Relaxed structures from a DFT study of gaseous Mo(cod)(CO)3; name: tricarbonyl(1,5-cyclooctadiene)molybdenum

They can include metastable forms and fragments. An ion may have rearranged or come apart. Learned potentials proposed many of the starting structures.

The neutral form of Mo(cod)(CO)3 (11 C, 12 H, 1 Mo and 3 O atoms, singlet), relaxed in ωB97X-D3(BJ):
27
pbc="F F F"
Mo -0.783 -0.803 -0.949
C -1.373 1.635 0.811
C -0.121 2.167 0.092
C 0.374 1.257 -1.022
C 1.367 0.308 -0.88
C 2.07 -0.03 0.413
C 1.158 -0.097 1.656
C -0.251 -0.62 1.42
C -1.355 0.15 1.116
H -1.548 2.207 1.741
H -2.258 1.836 0.181
H 0.689 2.353 0.811
H -0.361 3.149 -0.344
H 0.137 1.574 -2.044
H 1.86 -0.053 -1.789
H 2.878 0.704 0.59
H 2.571 -1 0.28
H 1.641 -0.752 2.397
H 1.091 0.89 2.135
H -0.455 -1.622 1.809
H -2.337 -0.284 1.332
C -0.686 -1.109 -2.911
O -0.601 -1.317 -4.04
C 0.433 -2.284 -0.732
O 1.161 -3.174 -0.601
C -2.242 -2.141 -0.789
O -3.06 -2.945 -0.685

The cation of Mo(cod)(CO)3 (11 C, 12 H, 1 Mo and 3 O atoms, charge +1, doublet), relaxed in ωB97X-D3(BJ):
27
pbc="F F F"
Mo -0.906 -0.48 -0.77
C -1.153 1.505 0.796
C 0.186 2.089 0.328
C 0.674 1.28 -0.868
C 1.488 0.176 -0.901
C 2.168 -0.503 0.259
C 1.408 -0.439 1.588
C -0.082 -0.751 1.527
C -1.138 0.128 1.406
H -1.74 2.202 1.414
H -1.833 1.433 -0.129
H 0.915 2.142 1.144
H 0.018 3.123 -0.007
H 0.441 1.731 -1.841
H 1.837 -0.137 -1.892
H 3.168 -0.048 0.38
H 2.357 -1.551 -0.015
H 1.861 -1.17 2.273
H 1.549 0.537 2.069
H -0.362 -1.733 1.924
H -2.117 -0.215 1.76
C -1.249 -0.353 -2.823
O -1.433 -0.317 -3.939
C -0.02 -2.196 -1.134
O 0.522 -3.185 -1.319
C -2.773 -1.384 -0.642
O -3.787 -1.885 -0.587

The anion of Mo(cod)(CO)3 (11 C, 12 H, 1 Mo and 3 O atoms, charge -1, doublet), relaxed in ωB97X-D3(BJ):
27
pbc="F F F"
Mo -0.706 -0.9 -0.936
C -1.326 1.629 0.863
C -0.143 2.14 0.024
C 0.294 1.167 -1.069
C 1.333 0.227 -0.878
C 2.057 0.027 0.441
C 1.121 -0.1 1.66
C -0.254 -0.683 1.345
C -1.372 0.115 0.998
H -1.323 2.115 1.864
H -2.265 1.943 0.376
H 0.716 2.375 0.676
H -0.422 3.099 -0.445
H 0.154 1.528 -2.094
H 1.918 -0.059 -1.759
H 2.788 0.847 0.61
H 2.652 -0.896 0.355
H 1.611 -0.74 2.413
H 0.997 0.881 2.15
H -0.474 -1.637 1.835
H -2.355 -0.272 1.291
C -0.72 -1.067 -2.913
O -0.697 -1.173 -4.075
C 0.542 -2.369 -0.688
O 1.307 -3.231 -0.517
C -2.267 -2.114 -0.807
O -3.167 -2.852 -0.72
